Relaxed structures: Au

In pure Au, a fraction x of the Au atoms was replaced by In. Every composition used one cell of 4 atoms, and the atoms and the lattice relaxed.

Au (Im-3m), relaxed in r2SCAN (our DFT code):
{"group": "Im-3m", "cell": {"a": 3.279}, "sites": [["Au", "2a", 0, 0, 0]]}

Au (Im-3m), relaxed in OFR2 (VASP):
{"group": "Im-3m", "cell": {"a": 3.255}, "sites": [["Au", "2a", 0, 0, 0]]}

InAu3 (Fm-3m), unstable to distortion according to a learned potential, relaxed in r2SCAN (our DFT code):
{"group": "Fm-3m", "cell": {"a": 6.663}, "sites": [["Au", "4b", 0, 0, 0.5], ["Au", "8c", 0.25, 0.25, 0.25], ["In", "4a", 0, 0, 0]]}

InAu3 (Fm-3m), unstable to distortion according to a learned potential, relaxed in OFR2 (VASP):
{"group": "Fm-3m", "cell": {"a": 6.621}, "sites": [["Au", "4b", 0, 0, 0.5], ["Au", "8c", 0.25, 0.25, 0.25], ["In", "4a", 0, 0, 0]]}

InAu3 (Fm-3m), unstable to distortion according to a learned potential, relaxed in WC (SIESTA):
{"group": "Fm-3m", "cell": {"a": 6.639}, "sites": [["Au", "4b", 0, 0, 0.5], ["Au", "8c", 0.25, 0.25, 0.25], ["In", "4a", 0, 0, 0]]}

InAu (Pm-3m), relaxed in r2SCAN (our DFT code):
{"group": "Pm-3m", "cell": {"a": 3.46}, "sites": [["Au", "1b", 0.5, 0.5, 0.5], ["In", "1a", 0, 0, 0]]}

InAu (Pm-3m), relaxed in OFR2 (VASP):
{"group": "Pm-3m", "cell": {"a": 3.435}, "sites": [["Au", "1b", 0.5, 0.5, 0.5], ["In", "1a", 0, 0, 0]]}

InAu (Pm-3m), relaxed in WC (SIESTA):
{"group": "Pm-3m", "cell": {"a": 3.44}, "sites": [["Au", "1b", 0.5, 0.5, 0.5], ["In", "1a", 0, 0, 0]]}

In3Au (Fm-3m), unstable to distortion according to a learned potential, relaxed in r2SCAN (our DFT code):
{"group": "Fm-3m", "cell": {"a": 7.229}, "sites": [["Au", "4b", 0, 0, 0.5], ["In", "4a", 0, 0, 0], ["In", "8c", 0.25, 0.25, 0.25]]}

In3Au (Fm-3m), unstable to distortion according to a learned potential, relaxed in OFR2 (VASP):
{"group": "Fm-3m", "cell": {"a": 7.176}, "sites": [["Au", "4b", 0, 0, 0.5], ["In", "4a", 0, 0, 0], ["In", "8c", 0.25, 0.25, 0.25]]}

In3Au (Fm-3m), unstable to distortion according to a learned potential, relaxed in WC (SIESTA):
{"group": "Fm-3m", "cell": {"a": 7.165}, "sites": [["Au", "4b", 0, 0, 0.5], ["In", "4a", 0, 0, 0], ["In", "8c", 0.25, 0.25, 0.25]]}

In (Im-3m), relaxed in OFR2 (VASP):
{"group": "Im-3m", "cell": {"a": 3.732}, "sites": [["In", "2a", 0, 0, 0]]}

In (Im-3m), relaxed in WC (SIESTA):
{"group": "Im-3m", "cell": {"a": 3.746}, "sites": [["In", "2a", 0, 0, 0]]}
